Relaxed structures from a DFT study of an adlayer of NO on Mo(110)

They can include metastable forms and reference structures, such as a clean host or a free molecule. Learned potentials proposed many of the starting structures, and made any amorphous part.

A slab (Mo64N12O12), relaxed in rev-vdW-DF2 with the first 32 atoms held:
88
Lattice="10.9074 0 0 -3.6358 10.2836 0 0 0 25" pbc="T T F"
Mo 0 0 6
Mo 2.727 0 6
Mo 5.454 0 6
Mo 8.181 0 6
Mo -0.909 2.571 6
Mo 1.818 2.571 6
Mo 4.545 2.571 6
Mo 7.272 2.571 6
Mo -1.818 5.142 6
Mo 0.909 5.142 6
Mo 3.636 5.142 6
Mo 6.363 5.142 6
Mo -2.727 7.713 6
Mo 0 7.713 6
Mo 2.727 7.713 6
Mo 5.454 7.713 6
Mo 0.909 1.285 8.226
Mo 3.636 1.285 8.226
Mo 6.363 1.285 8.226
Mo 9.089 1.285 8.226
Mo 0 3.856 8.226
Mo 2.727 3.856 8.226
Mo 5.454 3.856 8.226
Mo 8.181 3.856 8.226
Mo -0.909 6.427 8.226
Mo 1.818 6.427 8.226
Mo 4.545 6.427 8.226
Mo 7.272 6.427 8.226
Mo -1.818 8.998 8.226
Mo 0.909 8.998 8.226
Mo 3.636 8.998 8.226
Mo 6.363 8.998 8.226
Mo 8.176 0.038 10.433
Mo 1.814 2.564 10.403
Mo 0.922 5.11 10.432
Mo -1.777 5.188 10.424
Mo 0.007 7.707 10.444
Mo 2.703 7.686 10.415
Mo -2.742 7.755 10.443
Mo 10.869 0.02 10.457
Mo 4.601 2.543 10.464
Mo -0.907 2.587 10.479
Mo 7.289 2.565 10.466
Mo 3.665 5.131 10.454
Mo 6.385 5.144 10.481
Mo 5.423 7.724 10.503
Mo -0.881 10.273 10.457
Mo 1.827 10.253 10.46
Mo 0.899 1.305 12.623
Mo 2.838 3.727 12.62
Mo 8.391 4.108 12.624
Mo 3.586 1.219 12.664
Mo 5.615 3.819 12.731
Mo 1.827 6.307 12.71
Mo 4.461 6.326 12.658
Mo -0.948 6.498 12.72
Mo 7.182 6.457 12.718
Mo 3.558 8.835 12.663
Mo -1.904 9.035 12.677
Mo 6.271 0.972 12.817
Mo 0.176 3.918 12.824
Mo 0.857 8.837 12.812
Mo 6.243 9.041 12.766
Mo 9.184 1.657 12.953
N 7.279 2.626 13.412
N 4.677 10.221 13.604
N 5.795 5.559 13.945
N 4.753 0.2 13.982
N 0.411 5.601 13.975
N 2.412 7.875 13.951
N 2.137 0.596 14.083
N 8.582 5.759 14.1
N -0.654 8.132 14.12
N 7.564 8.627 14.197
N -0.238 1.754 14.282
O 8.192 2.789 14.446
O 3.058 6.672 14.363
O 4.917 9.139 14.429
N 2.987 3.545 14.487
O 0.236 4.491 14.737
O 5.735 4.489 14.722
O 5.694 0.71 14.784
O 2.259 0.506 15.287
O 8.572 5.581 15.305
O -0.599 8.075 15.339
O 7.62 8.458 15.386
O -0.135 1.84 15.48
O 3.04 3.45 15.646

A slab (Mo64N16O16), relaxed in rev-vdW-DF2 with the first 32 atoms held:
96
Lattice="10.9074 0 0 -3.6358 10.2836 0 0 0 25" pbc="T T F"
Mo 0 0 6
Mo 2.727 0 6
Mo 5.454 0 6
Mo 8.181 0 6
Mo -0.909 2.571 6
Mo 1.818 2.571 6
Mo 4.545 2.571 6
Mo 7.272 2.571 6
Mo -1.818 5.142 6
Mo 0.909 5.142 6
Mo 3.636 5.142 6
Mo 6.363 5.142 6
Mo -2.727 7.713 6
Mo 0 7.713 6
Mo 2.727 7.713 6
Mo 5.454 7.713 6
Mo 0.909 1.285 8.226
Mo 3.636 1.285 8.226
Mo 6.363 1.285 8.226
Mo 9.089 1.285 8.226
Mo 0 3.856 8.226
Mo 2.727 3.856 8.226
Mo 5.454 3.856 8.226
Mo 8.181 3.856 8.226
Mo -0.909 6.427 8.226
Mo 1.818 6.427 8.226
Mo 4.545 6.427 8.226
Mo 7.272 6.427 8.226
Mo -1.818 8.998 8.226
Mo 0.909 8.998 8.226
Mo 3.636 8.998 8.226
Mo 6.363 8.998 8.226
Mo 0.002 0.001 10.453
Mo 2.729 0.001 10.453
Mo 5.456 0.001 10.453
Mo 8.183 0.001 10.453
Mo -0.907 2.572 10.453
Mo 1.82 2.572 10.453
Mo 4.547 2.572 10.453
Mo 7.274 2.572 10.453
Mo -1.816 5.143 10.453
Mo 0.911 5.143 10.453
Mo 3.638 5.143 10.453
Mo 6.365 5.143 10.453
Mo -2.725 7.714 10.453
Mo 0.002 7.714 10.453
Mo 2.729 7.714 10.453
Mo 5.456 7.714 10.453
Mo 0.916 1.29 12.719
Mo 3.643 1.29 12.719
Mo 6.37 1.29 12.719
Mo 9.097 1.29 12.718
Mo 0.008 3.861 12.718
Mo 2.734 3.861 12.719
Mo 5.461 3.861 12.719
Mo 8.188 3.861 12.719
Mo -0.901 6.432 12.719
Mo 1.826 6.432 12.719
Mo 4.552 6.432 12.719
Mo 7.279 6.432 12.719
Mo -1.81 9.003 12.719
Mo 0.916 9.003 12.719
Mo 3.643 9.003 12.719
Mo 6.37 9.003 12.719
N 1.39 0.015 14.256
N 4.117 0.015 14.256
N 6.844 0.015 14.256
N 9.57 0.014 14.256
N 0.482 2.586 14.256
N 3.208 2.586 14.256
N 5.934 2.585 14.256
N 8.662 2.585 14.256
N -0.427 5.157 14.256
N 2.3 5.157 14.256
N 5.027 5.157 14.256
N 7.753 5.156 14.256
N -1.337 7.727 14.256
N 1.39 7.727 14.256
N 4.116 7.727 14.256
N 6.844 7.727 14.256
O 1.396 0.015 15.452
O 4.124 0.015 15.452
O 6.851 0.016 15.452
O 9.577 0.015 15.452
O 0.488 2.587 15.452
O 3.214 2.587 15.452
O 5.941 2.586 15.452
O 8.668 2.586 15.452
O -0.42 5.158 15.452
O 2.307 5.158 15.452
O 5.033 5.158 15.452
O 7.76 5.157 15.452
O -1.331 7.728 15.452
O 1.396 7.728 15.452
O 4.122 7.728 15.452
O 6.85 7.728 15.452

A slab (Mo64N16O16), relaxed in rev-vdW-DF2 with the first 32 atoms held:
96
Lattice="10.9074 0 0 -3.6358 10.2836 0 0 0 25" pbc="T T F"
Mo 0 0 6
Mo 2.727 0 6
Mo 5.454 0 6
Mo 8.181 0 6
Mo -0.909 2.571 6
Mo 1.818 2.571 6
Mo 4.545 2.571 6
Mo 7.272 2.571 6
Mo -1.818 5.142 6
Mo 0.909 5.142 6
Mo 3.636 5.142 6
Mo 6.363 5.142 6
Mo -2.727 7.713 6
Mo 0 7.713 6
Mo 2.727 7.713 6
Mo 5.454 7.713 6
Mo 0.909 1.285 8.226
Mo 3.636 1.285 8.226
Mo 6.363 1.285 8.226
Mo 9.089 1.285 8.226
Mo 0 3.856 8.226
Mo 2.727 3.856 8.226
Mo 5.454 3.856 8.226
Mo 8.181 3.856 8.226
Mo -0.909 6.427 8.226
Mo 1.818 6.427 8.226
Mo 4.545 6.427 8.226
Mo 7.272 6.427 8.226
Mo -1.818 8.998 8.226
Mo 0.909 8.998 8.226
Mo 3.636 8.998 8.226
Mo 6.363 8.998 8.226
Mo 0 0.001 10.454
Mo 2.728 0 10.454
Mo 5.454 0 10.454
Mo 8.181 0.001 10.454
Mo -0.909 2.571 10.454
Mo 1.818 2.571 10.454
Mo 4.545 2.571 10.455
Mo 7.272 2.571 10.455
Mo -1.818 5.142 10.455
Mo 0.909 5.142 10.454
Mo 3.636 5.142 10.454
Mo 6.363 5.142 10.455
Mo -2.726 7.713 10.454
Mo 0 7.713 10.454
Mo 2.727 7.713 10.455
Mo 5.454 7.713 10.454
Mo 0.911 1.285 12.718
Mo 3.638 1.285 12.719
Mo 6.364 1.285 12.72
Mo 9.091 1.285 12.72
Mo 0.001 3.855 12.72
Mo 2.728 3.856 12.719
Mo 5.456 3.856 12.72
Mo 8.182 3.856 12.72
Mo -0.907 6.427 12.72
Mo 1.818 6.426 12.719
Mo 4.546 6.426 12.72
Mo 7.274 6.427 12.72
Mo -1.817 8.997 12.72
Mo 0.91 8.998 12.721
Mo 3.638 8.998 12.719
Mo 6.364 8.998 12.718
N 1.367 -0.001 14.257
N 4.094 -0.001 14.257
N 6.821 -0.001 14.257
N 9.548 0 14.256
N 0.458 2.57 14.257
N 3.185 2.57 14.257
N 5.912 2.57 14.257
N 8.64 2.571 14.257
N -0.448 5.142 14.257
N 2.278 5.142 14.257
N 5.004 5.141 14.257
N 7.732 5.141 14.258
N -1.361 7.712 14.258
N 1.366 7.713 14.257
N 4.093 7.712 14.257
N 6.821 7.711 14.257
O 1.367 0 15.453
O 4.095 0.001 15.454
O 6.822 -0.001 15.454
O 9.549 -0.001 15.453
O 0.458 2.569 15.453
O 3.185 2.571 15.454
O 5.912 2.57 15.454
O 8.64 2.571 15.454
O -0.447 5.143 15.454
O 2.28 5.143 15.453
O 5.005 5.142 15.454
O 7.732 5.142 15.454
O -1.362 7.712 15.454
O 1.367 7.712 15.454
O 4.094 7.712 15.453
O 6.819 7.713 15.453

A slab (Mo64N16O16), relaxed in rev-vdW-DF2 with the first 32 atoms held:
96
Lattice="10.9074 0 0 -3.6358 10.2836 0 0 0 25" pbc="T T F"
Mo 0 0 6
Mo 2.727 0 6
Mo 5.454 0 6
Mo 8.181 0 6
Mo -0.909 2.571 6
Mo 1.818 2.571 6
Mo 4.545 2.571 6
Mo 7.272 2.571 6
Mo -1.818 5.142 6
Mo 0.909 5.142 6
Mo 3.636 5.142 6
Mo 6.363 5.142 6
Mo -2.727 7.713 6
Mo 0 7.713 6
Mo 2.727 7.713 6
Mo 5.454 7.713 6
Mo 0.909 1.285 8.226
Mo 3.636 1.285 8.226
Mo 6.363 1.285 8.226
Mo 9.089 1.285 8.226
Mo 0 3.856 8.226
Mo 2.727 3.856 8.226
Mo 5.454 3.856 8.226
Mo 8.181 3.856 8.226
Mo -0.909 6.427 8.226
Mo 1.818 6.427 8.226
Mo 4.545 6.427 8.226
Mo 7.272 6.427 8.226
Mo -1.818 8.998 8.226
Mo 0.909 8.998 8.226
Mo 3.636 8.998 8.226
Mo 6.363 8.998 8.226
Mo 5.428 0.012 10.428
Mo 0.902 5.126 10.434
Mo 9.082 5.136 10.434
Mo -2.73 7.725 10.446
Mo 0.008 7.703 10.423
Mo 2.748 7.693 10.43
Mo 2.718 0.006 10.45
Mo 1.817 2.569 10.463
Mo 4.536 2.576 10.463
Mo 7.272 2.567 10.454
Mo 9.994 2.561 10.457
Mo 3.647 5.139 10.482
Mo 6.35 5.148 10.463
Mo 5.455 7.704 10.452
Mo -3.627 10.279 10.46
Mo 4.557 10.266 10.478
Mo 3.542 9.019 12.614
Mo 0.902 1.273 12.745
Mo 3.64 1.283 12.732
Mo 6.384 1.312 12.73
Mo 9.113 1.291 12.726
Mo 5.442 3.82 12.715
Mo -0.022 3.857 12.716
Mo 2.684 3.854 12.742
Mo 8.177 3.862 12.73
Mo -0.859 6.431 12.667
Mo 1.858 6.449 12.679
Mo 7.336 6.425 12.69
Mo -1.76 8.998 12.704
Mo 0.941 9.018 12.66
Mo 6.372 8.95 12.842
Mo 4.631 6.482 12.862
N 4.82 8.228 13.934
N 1.868 7.878 14.148
N 4.238 0.048 14.236
N 7.034 0.124 14.197
N 7.562 5.102 14.245
N -0.558 5.158 14.235
N 2.167 5.171 14.246
N -0.963 7.822 14.195
N 1.543 0.041 14.257
N 9.859 0.205 14.272
N 3.127 2.526 14.271
N 5.928 2.53 14.263
N 0.5 2.63 14.267
N 8.675 2.629 14.261
N 4.758 4.805 14.269
N 7.3 7.804 14.262
O 4.661 7.226 14.778
O 2.02 7.935 15.341
O 4.297 0.012 15.43
O 7.137 0.015 15.385
O -0.63 5.139 15.429
O 7.472 5.092 15.439
O 2.108 5.168 15.441
O -0.816 7.853 15.384
O 1.595 0.04 15.451
O 9.936 0.24 15.468
O 3.123 2.514 15.467
O 5.924 2.535 15.46
O 0.509 2.634 15.463
O 8.68 2.617 15.457
O 4.657 4.814 15.454
O 7.446 7.812 15.451

A slab (Mo64N16O16), relaxed in rev-vdW-DF2 with the first 32 atoms held:
96
Lattice="10.9074 0 0 -3.6358 10.2836 0 0 0 25" pbc="T T F"
Mo 0 0 6
Mo 2.727 0 6
Mo 5.454 0 6
Mo 8.181 0 6
Mo -0.909 2.571 6
Mo 1.818 2.571 6
Mo 4.545 2.571 6
Mo 7.272 2.571 6
Mo -1.818 5.142 6
Mo 0.909 5.142 6
Mo 3.636 5.142 6
Mo 6.363 5.142 6
Mo -2.727 7.713 6
Mo 0 7.713 6
Mo 2.727 7.713 6
Mo 5.454 7.713 6
Mo 0.909 1.285 8.226
Mo 3.636 1.285 8.226
Mo 6.363 1.285 8.226
Mo 9.089 1.285 8.226
Mo 0 3.856 8.226
Mo 2.727 3.856 8.226
Mo 5.454 3.856 8.226
Mo 8.181 3.856 8.226
Mo -0.909 6.427 8.226
Mo 1.818 6.427 8.226
Mo 4.545 6.427 8.226
Mo 7.272 6.427 8.226
Mo -1.818 8.998 8.226
Mo 0.909 8.998 8.226
Mo 3.636 8.998 8.226
Mo 6.363 8.998 8.226
Mo 10.896 0.022 10.417
Mo -0.889 2.581 10.44
Mo -1.816 5.134 10.445
Mo 0.922 5.114 10.448
Mo -0.027 7.656 10.402
Mo 5.431 7.725 10.42
Mo 8.155 7.716 10.447
Mo -0.907 10.267 10.436
Mo 5.43 0.011 10.458
Mo 8.167 0.028 10.464
Mo 1.871 2.546 10.468
Mo 4.583 2.566 10.486
Mo 7.29 2.583 10.486
Mo 3.646 5.144 10.464
Mo 6.368 5.156 10.462
Mo 2.71 7.713 10.456
Mo 0.672 8.655 12.608
Mo -1.856 9.043 12.649
Mo 3.539 9.071 12.58
Mo 1.019 1.288 12.652
Mo 0.077 3.849 12.737
Mo 2.807 3.812 12.727
Mo 8.25 3.935 12.728
Mo 5.489 3.99 12.728
Mo 1.858 6.34 12.742
Mo -0.98 6.377 12.746
Mo 7.244 6.502 12.707
Mo 4.534 6.563 12.727
Mo 6.368 9.057 12.671
Mo 3.825 1.169 12.835
Mo 9.205 1.316 12.76
Mo 6.521 1.503 12.947
N 1.798 10.126 13.357
N 10.335 0.234 14.135
N 2.35 0.435 14.107
N 0.963 2.726 14.201
N 3.668 2.822 14.21
N 9.227 2.913 14.206
N 6.553 3.119 14.244
N 5.246 5.448 14.245
N 8.084 5.445 14.219
N -1.284 7.921 14.219
N 6.795 7.853 14.244
N 4.096 8.047 14.217
N 7.817 0.786 14.295
N -0.212 5.242 14.261
N 2.528 5.235 14.258
N 1.215 7.554 14.261
O 5.154 0.672 14.438
O 10.509 0.233 15.331
O 2.309 0.319 15.315
O 1.058 2.712 15.398
O 3.822 2.779 15.4
O 9.334 2.925 15.405
O 5.339 5.463 15.44
O 8.145 5.456 15.42
O 6.781 7.833 15.437
O -1.286 7.94 15.42
O 4.106 8.069 15.416
O 7.862 0.517 15.458
O 6.633 3.158 15.454
O 2.583 5.212 15.453
O -0.144 5.257 15.455
O 1.196 7.619 15.453

A slab (Mo64N17O17), relaxed in rev-vdW-DF2 with the first 32 atoms held:
98
Lattice="10.9074 0 0 -3.6358 10.2836 0 0 0 25" pbc="T T F"
Mo 0 0 6
Mo 2.727 0 6
Mo 5.454 0 6
Mo 8.181 0 6
Mo -0.909 2.571 6
Mo 1.818 2.571 6
Mo 4.545 2.571 6
Mo 7.272 2.571 6
Mo -1.818 5.142 6
Mo 0.909 5.142 6
Mo 3.636 5.142 6
Mo 6.363 5.142 6
Mo -2.727 7.713 6
Mo 0 7.713 6
Mo 2.727 7.713 6
Mo 5.454 7.713 6
Mo 0.909 1.285 8.226
Mo 3.636 1.285 8.226
Mo 6.363 1.285 8.226
Mo 9.089 1.285 8.226
Mo 0 3.856 8.226
Mo 2.727 3.856 8.226
Mo 5.454 3.856 8.226
Mo 8.181 3.856 8.226
Mo -0.909 6.427 8.226
Mo 1.818 6.427 8.226
Mo 4.545 6.427 8.226
Mo 7.272 6.427 8.226
Mo -1.818 8.998 8.226
Mo 0.909 8.998 8.226
Mo 3.636 8.998 8.226
Mo 6.363 8.998 8.226
Mo 5.402 -0.001 10.435
Mo 10.888 0.003 10.414
Mo -0.912 2.578 10.447
Mo -1.812 5.142 10.445
Mo 6.368 5.142 10.448
Mo -2.726 7.716 10.44
Mo 2.726 7.679 10.432
Mo 5.447 7.727 10.409
Mo -0.942 10.254 10.419
Mo 8.187 0.018 10.456
Mo 1.83 2.538 10.458
Mo 4.562 2.573 10.488
Mo 7.273 2.572 10.484
Mo 0.921 5.137 10.474
Mo 3.64 5.139 10.461
Mo 0.023 7.697 10.517
N 1.746 10.035 12.399
Mo 0.935 1.278 12.637
Mo 3.508 9.066 12.599
Mo 2.793 3.746 12.684
Mo 0.016 3.843 12.715
Mo 8.212 3.907 12.719
Mo 5.479 4.016 12.747
Mo -0.958 6.416 12.72
Mo 7.278 6.492 12.67
Mo 4.572 6.556 12.659
Mo 6.387 9.046 12.668
Mo -1.786 9.063 12.657
Mo 3.746 1.046 12.838
Mo 9.122 1.294 12.768
Mo 1.891 6.328 12.808
Mo 6.386 1.43 13.013
Mo 0.78 8.595 13.456
N 2.231 0.426 14.105
N 4.35 8.172 14.143
N 10.155 0.194 14.172
N 0.73 2.613 14.212
N 3.46 2.773 14.232
N 9.041 2.846 14.241
N -0.341 5.219 14.248
N 7.961 5.383 14.215
N 6.923 7.849 14.209
N 6.386 3.138 14.322
N 2.243 4.914 14.258
N 5.118 5.471 14.255
N -1.142 7.881 14.261
N 7.616 0.747 14.37
O 5.038 1.036 14.369
N 1.76 7.274 14.649
N 0.921 9.336 15.2
O 2.124 0.325 15.32
O 4.454 8.181 15.345
O 10.342 0.199 15.361
O 0.801 2.599 15.404
O 3.529 2.712 15.413
O 9.144 2.881 15.434
O 2.198 4.792 15.444
O -0.321 5.194 15.445
O 8.001 5.391 15.411
O 6.923 7.834 15.399
O 7.732 0.531 15.535
O 6.497 3.202 15.515
O 5.171 5.484 15.451
O -1.415 7.781 15.452
O 2.067 7.114 15.785
O 1.023 9.369 16.345

A slab (Mo64N17O17), relaxed in rev-vdW-DF2 with the first 32 atoms held:
98
Lattice="10.9074 0 0 -3.6358 10.2836 0 0 0 25" pbc="T T F"
Mo 0 0 6
Mo 2.727 0 6
Mo 5.454 0 6
Mo 8.181 0 6
Mo -0.909 2.571 6
Mo 1.818 2.571 6
Mo 4.545 2.571 6
Mo 7.272 2.571 6
Mo -1.818 5.142 6
Mo 0.909 5.142 6
Mo 3.636 5.142 6
Mo 6.363 5.142 6
Mo -2.727 7.713 6
Mo 0 7.713 6
Mo 2.727 7.713 6
Mo 5.454 7.713 6
Mo 0.909 1.285 8.226
Mo 3.636 1.285 8.226
Mo 6.363 1.285 8.226
Mo 9.089 1.285 8.226
Mo 0 3.856 8.226
Mo 2.727 3.856 8.226
Mo 5.454 3.856 8.226
Mo 8.181 3.856 8.226
Mo -0.909 6.427 8.226
Mo 1.818 6.427 8.226
Mo 4.545 6.427 8.226
Mo 7.272 6.427 8.226
Mo -1.818 8.998 8.226
Mo 0.909 8.998 8.226
Mo 3.636 8.998 8.226
Mo 6.363 8.998 8.226
Mo -0.909 2.574 10.441
Mo 1.813 2.567 10.437
Mo 7.282 2.574 10.446
Mo 0.912 5.141 10.438
Mo 3.633 5.142 10.438
Mo 2.732 7.717 10.437
Mo 5.454 7.71 10.441
Mo 8.17 7.71 10.446
Mo 5.453 0.013 10.462
Mo 8.166 0.018 10.454
Mo 4.547 2.556 10.485
Mo -1.811 5.143 10.455
Mo 6.356 5.14 10.455
Mo -0.002 7.727 10.485
Mo -3.621 10.266 10.454
Mo -0.909 10.27 10.462
Mo 0.901 1.266 12.704
Mo 3.631 1.329 12.713
Mo 9.148 1.299 12.686
Mo 8.156 3.83 12.728
Mo 0.029 3.85 12.705
Mo 2.723 3.861 12.709
Mo 5.481 3.908 12.697
Mo -0.936 6.376 12.696
Mo 1.822 6.423 12.709
Mo 4.516 6.434 12.705
Mo 7.296 6.454 12.728
Mo 0.913 8.955 12.713
Mo 3.644 9.018 12.705
Mo 6.305 8.985 12.686
Mo 6.351 1.28 12.829
Mo -1.806 9.004 12.829
N 9.544 0 14.229
N 0.496 2.589 14.239
N 8.768 2.588 14.244
N -0.431 5.107 14.239
N 2.273 5.142 14.235
N 4.976 5.177 14.239
N 4.049 7.695 14.239
N 6.684 7.695 14.244
N 6.993 0.007 14.299
N 4.809 0.951 14.302
N 3.132 2.666 14.261
N 6.269 2.864 14.252
N 7.727 5.142 14.255
N -1.724 7.421 14.252
N 1.412 7.618 14.261
N -0.264 9.334 14.302
N -2.448 10.277 14.299
O 9.544 0 15.423
O 0.509 2.591 15.434
O 8.809 2.598 15.439
O 6.355 2.92 15.446
O -0.422 5.123 15.437
O 2.273 5.142 15.432
O 7.727 5.142 15.448
O 4.968 5.162 15.437
O -1.809 7.364 15.446
O 4.036 7.693 15.435
O 6.643 7.685 15.439
O 7.048 0.004 15.491
O 4.822 0.914 15.487
O 3.118 2.643 15.458
O 1.426 7.64 15.458
O -0.277 9.371 15.487
O -2.503 10.281 15.491

A slab (Mo64N17O17), relaxed in rev-vdW-DF2 with the first 32 atoms held:
98
Lattice="10.9074 0 0 -3.6358 10.2836 0 0 0 25" pbc="T T F"
Mo 0 0 6
Mo 2.727 0 6
Mo 5.454 0 6
Mo 8.181 0 6
Mo -0.909 2.571 6
Mo 1.818 2.571 6
Mo 4.545 2.571 6
Mo 7.272 2.571 6
Mo -1.818 5.142 6
Mo 0.909 5.142 6
Mo 3.636 5.142 6
Mo 6.363 5.142 6
Mo -2.727 7.713 6
Mo 0 7.713 6
Mo 2.727 7.713 6
Mo 5.454 7.713 6
Mo 0.909 1.285 8.226
Mo 3.636 1.285 8.226
Mo 6.363 1.285 8.226
Mo 9.089 1.285 8.226
Mo 0 3.856 8.226
Mo 2.727 3.856 8.226
Mo 5.454 3.856 8.226
Mo 8.181 3.856 8.226
Mo -0.909 6.427 8.226
Mo 1.818 6.427 8.226
Mo 4.545 6.427 8.226
Mo 7.272 6.427 8.226
Mo -1.818 8.998 8.226
Mo 0.909 8.998 8.226
Mo 3.636 8.998 8.226
Mo 6.363 8.998 8.226
Mo 2.725 0.003 10.438
Mo 1.819 2.568 10.438
Mo 4.547 2.576 10.437
Mo 3.633 5.141 10.441
Mo -1.819 5.152 10.445
Mo -2.724 7.713 10.44
Mo 2.728 7.701 10.445
Mo 7.269 10.277 10.437
Mo 5.468 0.002 10.485
Mo 7.285 2.575 10.463
Mo 9.984 2.567 10.485
Mo 0.91 5.135 10.455
Mo 6.384 5.133 10.454
Mo -0.001 7.719 10.455
Mo 5.432 7.721 10.454
Mo 4.532 10.279 10.461
Mo 0.914 1.282 12.709
Mo 3.629 1.288 12.709
Mo 6.32 1.274 12.712
Mo 9.13 1.293 12.714
Mo 2.742 3.83 12.706
Mo 0.04 3.897 12.695
Mo 5.47 3.87 12.706
Mo -0.925 6.393 12.727
Mo 4.551 6.367 12.685
Mo 1.836 6.459 12.727
Mo 7.265 6.485 12.685
Mo -1.833 9.02 12.706
Mo 0.87 8.956 12.697
Mo 6.347 8.982 12.704
Mo 8.18 3.841 12.83
Mo 3.638 9.011 12.827
N 2.271 1.288 14.235
N 1.404 3.845 14.239
N 4.087 3.803 14.24
N 3.209 6.289 14.243
N 5.908 6.422 14.228
N -2.301 6.553 14.244
N -3.178 9.033 14.239
N -0.495 9.01 14.24
N 7.077 0.293 14.299
N -0.352 1.254 14.261
N 4.893 1.29 14.261
N 8.389 2.284 14.304
N 6.766 4.022 14.3
N -1.206 4.296 14.252
N 0.456 6.43 14.254
N 2.121 8.56 14.251
N 5.05 8.826 14.297
O 2.271 1.29 15.432
O 1.392 3.834 15.437
O 4.089 3.786 15.435
O -1.179 4.395 15.446
O 3.212 6.246 15.438
O 0.456 6.432 15.447
O 5.908 6.422 15.423
O -2.305 6.594 15.439
O 2.096 8.461 15.445
O -3.182 9.042 15.434
O -0.483 9.024 15.437
O 7.117 0.292 15.485
O -0.37 1.226 15.457
O 4.91 1.306 15.457
O 8.349 2.283 15.489
O 6.743 4.074 15.492
O 5.071 8.775 15.489

A slab (Mo64N17O17), relaxed in rev-vdW-DF2 with the first 32 atoms held:
98
Lattice="10.9074 0 0 -3.6358 10.2836 0 0 0 25" pbc="T T F"
Mo 0 0 6
Mo 2.727 0 6
Mo 5.454 0 6
Mo 8.181 0 6
Mo -0.909 2.571 6
Mo 1.818 2.571 6
Mo 4.545 2.571 6
Mo 7.272 2.571 6
Mo -1.818 5.142 6
Mo 0.909 5.142 6
Mo 3.636 5.142 6
Mo 6.363 5.142 6
Mo -2.727 7.713 6
Mo 0 7.713 6
Mo 2.727 7.713 6
Mo 5.454 7.713 6
Mo 0.909 1.285 8.226
Mo 3.636 1.285 8.226
Mo 6.363 1.285 8.226
Mo 9.089 1.285 8.226
Mo 0 3.856 8.226
Mo 2.727 3.856 8.226
Mo 5.454 3.856 8.226
Mo 8.181 3.856 8.226
Mo -0.909 6.427 8.226
Mo 1.818 6.427 8.226
Mo 4.545 6.427 8.226
Mo 7.272 6.427 8.226
Mo -1.818 8.998 8.226
Mo 0.909 8.998 8.226
Mo 3.636 8.998 8.226
Mo 6.363 8.998 8.226
Mo 10.89 0.008 10.417
Mo -0.912 2.581 10.449
Mo -1.815 5.144 10.447
Mo 6.372 5.139 10.434
Mo -2.73 7.723 10.442
Mo 2.709 7.68 10.405
Mo 5.444 7.733 10.406
Mo -0.935 10.255 10.423
Mo 8.186 0.023 10.463
Mo 1.833 2.541 10.456
Mo 4.567 2.565 10.489
Mo 7.274 2.571 10.489
Mo 0.918 5.137 10.476
Mo 3.641 5.139 10.456
Mo 0.02 7.698 10.522
Mo 1.78 10.27 10.451
N 1.764 10.022 12.421
Mo 0.944 1.286 12.637
Mo 4.543 6.512 12.598
Mo 3.518 9.012 12.626
Mo 2.798 3.742 12.684
Mo 0.014 3.849 12.717
Mo 8.206 3.926 12.712
Mo 5.482 4.005 12.732
Mo -0.965 6.425 12.72
Mo 7.259 6.503 12.668
Mo -1.787 9.068 12.662
Mo 6.373 9.059 12.674
Mo 3.763 1.039 12.843
Mo 9.133 1.32 12.776
Mo 1.886 6.326 12.811
Mo 6.404 1.424 13.037
Mo 0.777 8.592 13.471
N 2.234 0.43 14.105
N 10.153 0.215 14.175
N 0.742 2.617 14.211
N 3.476 2.771 14.23
N 9.066 2.888 14.237
N -0.333 5.234 14.246
N 7.957 5.405 14.21
N 5.095 5.534 14.235
N 6.907 7.866 14.208
N 6.363 3.171 14.328
N 2.236 4.906 14.256
N -1.155 7.884 14.264
N 4.284 8.391 14.264
N 7.625 0.851 14.429
O 5.05 1.028 14.382
N 1.781 7.269 14.651
N 0.901 9.315 15.218
O 2.126 0.331 15.321
O 10.346 0.215 15.364
O 0.814 2.606 15.403
O 3.545 2.716 15.411
O 9.175 2.936 15.431
O 2.193 4.786 15.442
O -0.31 5.214 15.443
O 8 5.409 15.406
O 5.156 5.543 15.431
O 6.925 7.846 15.4
O 4.464 8.259 15.428
O 6.471 3.242 15.52
O -1.433 7.783 15.453
O 7.754 0.67 15.594
O 2.086 7.106 15.788
O 1.006 9.341 16.364
